Relaxed surfaces of Cs2PtC4N4 (I4/mcm)

Miller indices refer to the conventional cell with roughly a = 12.6 Å, c = 6.6 Å. A slab's termination, or an adsorbate's site, needn't be the most stable one. Unless it was free, the lattice is the bulk crystal's, which may come from another functional.

A (001) slab (32 C, 16 Cs, 32 N and 8 Pt atoms), relaxed in r2SCAN:
88
Lattice="12.722 0 0 0 12.722 0 0 0 25.5244" pbc="T T F"
Pt 0 0 8.084
C 10.827 0.577 8.14
C 0.577 1.895 8.14
C 6.938 4.466 8.14
C 4.466 5.784 8.14
Pt 6.361 6.361 8.084
C 8.256 6.938 8.14
C 5.784 8.256 8.14
C 12.145 10.827 8.14
C 1.895 12.145 8.14
N 9.718 0.902 8.285
N 0.902 3.004 8.285
N 7.263 3.357 8.285
N 3.357 5.459 8.285
N 9.365 7.263 8.285
N 5.459 9.365 8.285
N 11.82 9.718 8.285
N 3.004 11.82 8.285
Cs 4.153 2.208 8.41
Cs 10.514 4.153 8.41
Cs 2.208 8.569 8.41
Cs 8.569 10.514 8.41
Pt 0 0 11.224
C 1.864 0.677 11.24
C 12.045 1.864 11.24
C 5.684 4.497 11.24
C 8.225 5.684 11.24
Pt 6.361 6.361 11.224
C 4.497 7.038 11.24
C 7.038 8.225 11.24
C 0.677 10.858 11.24
C 10.858 12.045 11.24
N 2.963 1.062 11.274
Cs 8.421 2.06 11.254
N 11.66 2.963 11.274
N 5.299 3.398 11.274
Cs 2.06 4.301 11.254
N 9.324 5.299 11.274
N 3.398 7.423 11.274
Cs 10.662 8.421 11.254
N 7.423 9.324 11.274
N 1.062 9.759 11.274
Cs 4.301 10.662 11.254
N 9.759 11.66 11.274
Pt 0 0 14.3
C 10.858 0.677 14.284
N 9.759 1.062 14.25
C 0.677 1.864 14.284
Cs 4.301 2.06 14.27
N 1.062 2.963 14.25
N 7.423 3.398 14.25
Cs 10.662 4.301 14.27
C 7.038 4.497 14.284
N 3.398 5.299 14.25
C 4.497 5.684 14.284
Pt 6.361 6.361 14.3
C 8.225 7.038 14.284
N 9.324 7.423 14.25
C 5.684 8.225 14.284
Cs 2.06 8.421 14.27
N 5.299 9.324 14.25
N 11.66 9.759 14.25
Cs 8.421 10.662 14.27
C 12.045 10.858 14.284
N 2.963 11.66 14.25
C 1.864 12.045 14.284
Cs 8.569 2.208 17.114
Cs 2.208 4.153 17.114
Cs 10.514 8.569 17.114
Cs 4.153 10.514 17.114
N 3.004 0.902 17.239
N 11.82 3.004 17.239
N 5.459 3.357 17.239
N 9.365 5.459 17.239
N 3.357 7.263 17.239
N 7.263 9.365 17.239
N 0.902 9.718 17.239
N 9.718 11.82 17.239
Pt 0 0 17.441
C 1.895 0.577 17.385
C 12.145 1.895 17.385
C 5.784 4.466 17.385
C 8.256 5.784 17.385
Pt 6.361 6.361 17.441
C 4.466 6.938 17.385
C 6.938 8.256 17.385
C 0.577 10.827 17.385
C 10.827 12.145 17.385

A (112) slab (32 C, 16 Cs, 32 N and 8 Pt atoms), relaxed in r2SCAN with the first 38 atoms held:
88
Lattice="9.4982 0 0 0 17.9916 0 0 0 27.9276" pbc="T T F"
C 7.807 0.866 11.947
C 7.807 8.13 11.947
Cs 8.065 4.498 12.035
N 8.187 11.825 12.076
N 8.187 15.162 12.076
C 8.678 10.782 12.243
C 8.678 16.206 12.243
Pt 0 0 12.52
Pt 0 8.996 12.52
C 0.82 1.786 12.798
C 0.82 7.21 12.798
N 1.312 2.829 12.965
N 1.312 6.167 12.965
Cs 1.433 13.494 13.006
C 1.691 9.862 13.093
C 1.691 17.126 13.093
N 2.68 10.381 13.428
N 2.68 16.607 13.428
Cs 4.26 1.513 13.964
Cs 4.26 7.483 13.964
N 5.84 10.381 14.499
N 5.84 16.607 14.499
C 6.829 9.862 14.834
C 6.829 17.126 14.834
Cs 7.087 13.494 14.922
N 7.208 2.829 14.963
N 7.208 6.167 14.963
C 7.7 1.786 15.129
C 7.7 7.21 15.129
Pt 8.52 0 15.407
Pt 8.52 8.996 15.407
C 9.34 10.782 15.685
C 9.34 16.206 15.685
Cs 0.455 4.498 15.893
N 0.333 11.825 15.852
N 0.333 15.162 15.852
C 0.713 0.866 15.98
C 0.713 8.13 15.98
Cs 6.352 1.591 8.497
N 7.77 10.557 8.705
N 7.668 16.656 8.828
C 8.729 9.94 8.941
C 8.733 17.08 9.041
C 0.171 1.703 9.241
N 9.154 2.746 9.202
C 0.059 7.214 9.331
N 9.136 6.131 9.392
Cs 9.013 13.446 9.368
Pt 0.896 9.005 9.492
Pt 0.988 17.912 9.479
C 1.769 10.755 9.811
C 1.829 16.155 9.845
C 2.707 0.816 9.859
N 3.7 1.385 10.084
C 2.543 8.087 10.1
N 2.268 11.764 10.112
N 2.338 15.163 10.179
Cs 2.19 4.557 10.288
N 3.47 7.53 10.534
Cs 5.283 10.271 10.747
Cs 5.183 16.341 11.33
N 6.799 1.357 11.629
N 6.788 7.607 11.741
N 1.732 1.389 16.187
N 1.721 7.639 16.299
Cs 3.337 10.647 16.598
Cs 3.237 16.716 17.181
N 5.05 1.466 17.393
Cs 6.33 4.438 17.64
N 6.182 11.825 17.749
C 5.977 0.909 17.828
N 4.82 7.611 17.844
N 6.252 15.223 17.816
C 5.813 8.18 18.068
C 6.691 10.832 18.082
C 6.751 16.232 18.116
Pt 7.532 9.075 18.449
Pt 7.624 17.983 18.435
N 8.882 2.865 18.536
C 8.461 1.782 18.597
Cs 9.005 13.541 18.56
N 8.864 6.249 18.725
C 8.349 7.293 18.686
C 9.285 9.907 18.886
C 9.289 17.047 18.986
N 0.852 10.332 19.1
N 0.75 16.43 19.222
Cs 2.168 7.404 19.431

A (101) slab (16 C, 8 Cs, 16 N and 4 Pt atoms), relaxed in r2SCAN with the first 16 atoms held:
44
Lattice="9.4982 0 0 0.9782 9.4477 0 0 0 27.2017" pbc="T T F"
N 1.312 5.736 11.785
C 0.82 6.78 11.945
Pt 9.498 8.566 12.226
C 7.7 0.903 12.508
N 7.208 1.947 12.668
C 1.691 9.215 13.037
Cs 4.26 6.684 13.139
N 1.701 0.159 13.514
N 7.208 5.125 13.688
Cs 0.455 3.252 14.063
C 7.7 6.068 14.165
N 5.84 9.279 14.534
C 6.829 8.683 14.694
Pt 8.52 7.683 14.975
C 0.713 6.684 15.256
N 1.701 6.087 15.417
N 9.156 6.696 8.426
C 9.496 7.776 8.697
Cs 2.333 5.18 8.796
C 7.607 1.071 9.103
N 6.64 1.721 9.107
Pt 9.308 0.053 9.302
C 2.48 8.524 9.618
C 0.729 1.698 9.899
N 3.442 7.926 9.895
N 1.323 2.631 10.269
Cs 7.858 4.46 10.49
Cs 4.29 0.827 11.19
N 6.741 7.453 11.2
C 7.773 7.885 11.52
C 9.375 9.329 15.681
N 8.933 0.863 16.002
Cs 6.278 2.619 16.012
Cs 3.274 8.892 16.712
N 4.788 5.756 16.933
N 8.802 4.194 17.307
C 5.778 6.251 17.302
C 8.306 5.212 17.584
Pt 7.509 6.996 17.899
N 5.146 0.374 18.094
C 6.671 8.793 18.099
Cs 2.149 5.015 18.405
C 9.305 7.605 18.505
N 0.917 7.831 18.776

A (111) slab (40 C, 20 Cs, 40 N and 10 Pt atoms), relaxed in r2SCAN with the first 40 atoms held:
110
Lattice="14.1072 0 0 -2.6344 13.859 0 0 0 29.6474" pbc="T T F"
C 1.691 0.919 12.786
C 5.15 5.097 12.786
N 2.687 1.448 13.077
N 4.815 4.019 13.077
Cs 9.569 9.596 13.149
N 10.103 1.517 13.237
N 3.498 10.58 13.237
C 7.427 6.654 13.302
C -2.048 12.249 13.302
C 11.099 1.366 13.822
C 3.832 9.63 13.822
N 8.424 6.503 13.888
N -1.713 11.299 13.888
N -0.396 4.001 14.047
N 1.732 6.572 14.047
Cs 6.323 12.283 13.975
C 13.377 2.923 14.338
C 2.728 7.101 14.338
Pt 12.79 1.09 14.824
Cs 7.64 3.39 14.824
Pt 4.419 8.02 14.824
Cs 1.198 12.65 14.824
C 6.11 8.939 15.309
C 9.569 13.117 15.309
N 7.106 9.468 15.601
N 9.235 12.039 15.601
Cs 2.516 3.757 15.672
C 0.374 0.814 15.826
N 10.552 4.741 15.76
C 5.006 6.41 15.826
N 0.415 9.537 15.76
C 10.886 3.79 16.345
C 1.411 9.386 16.345
N 1.37 0.664 16.411
N 5.34 5.46 16.411
Cs -0.731 6.444 16.498
N 8.786 0.732 16.57
N 4.023 12.021 16.57
C 9.782 1.262 16.861
C 3.689 10.943 16.861
N 6.216 8.601 8.342
N 9.92 13.075 8.342
C 6.533 7.571 8.782
C 10.992 12.956 8.782
Cs 8.987 10.078 9.127
C 1.815 0.701 9.229
N 2.138 1.816 9.167
N 4.351 4.49 9.167
C 5.386 5.016 9.229
Pt 7.131 5.869 9.615
Pt -1.332 12.687 9.615
Cs 10.494 1.114 9.823
Cs 3.968 10.271 9.823
C 8.826 6.715 10.196
C -1.847 10.863 10.196
C 7.753 4.143 10.361
C 0.48 12.398 10.361
Cs 4.875 1.803 10.671
N 9.774 7.21 10.662
N 11.951 9.84 10.662
N 8.114 3.114 10.779
N 1.558 12.236 10.779
N 13.014 2.605 10.907
N 2.973 7.517 10.907
Cs 1.772 4.372 11.065
C 13.461 1.637 11.377
C 4.007 7.258 11.377
N 6.682 9.845 11.603
N 8.785 12.386 11.603
C 6.34 8.758 11.847
C 9.789 12.924 11.847
Pt 0.002 -0.001 12.304
Pt 5.738 6.928 12.304
Cs 10.877 4.701 12.434
Cs 0.515 9.225 12.434
Cs 8.323 6.815 17.214
Cs -2.039 11.339 17.214
Pt 11.471 2.182 17.343
Pt 3.101 9.112 17.343
C 13.156 3.116 17.8
C 2.498 7.282 17.8
N 0.053 3.654 18.045
N 2.157 6.195 18.045
C 12.119 0.543 18.271
C 4.831 8.782 18.271
Cs 7.067 11.667 18.582
N 5.865 8.523 18.74
N 9.931 13.435 18.74
N 7.28 3.804 18.868
N 0.725 12.926 18.868
Cs 6.597 0.378 18.976
N 10.994 6.199 18.985
N -0.935 8.83 18.985
C 8.358 3.642 19.286
C 1.085 11.897 19.286
C 10.685 5.176 19.451
C 0.012 9.324 19.451
Cs 0.978 1.067 19.824
Cs 4.871 5.769 19.824
Pt 10.17 3.353 20.032
Pt 1.707 10.171 20.032
C 9.658 1.48 20.418
C 3.452 11.024 20.418
N 9.335 0.365 20.48
Cs -0.149 5.962 20.521
N 4.487 11.55 20.48
C 11.954 3.083 20.866
C 2.305 8.469 20.866
N 13.026 2.964 21.305
N 2.622 7.438 21.305
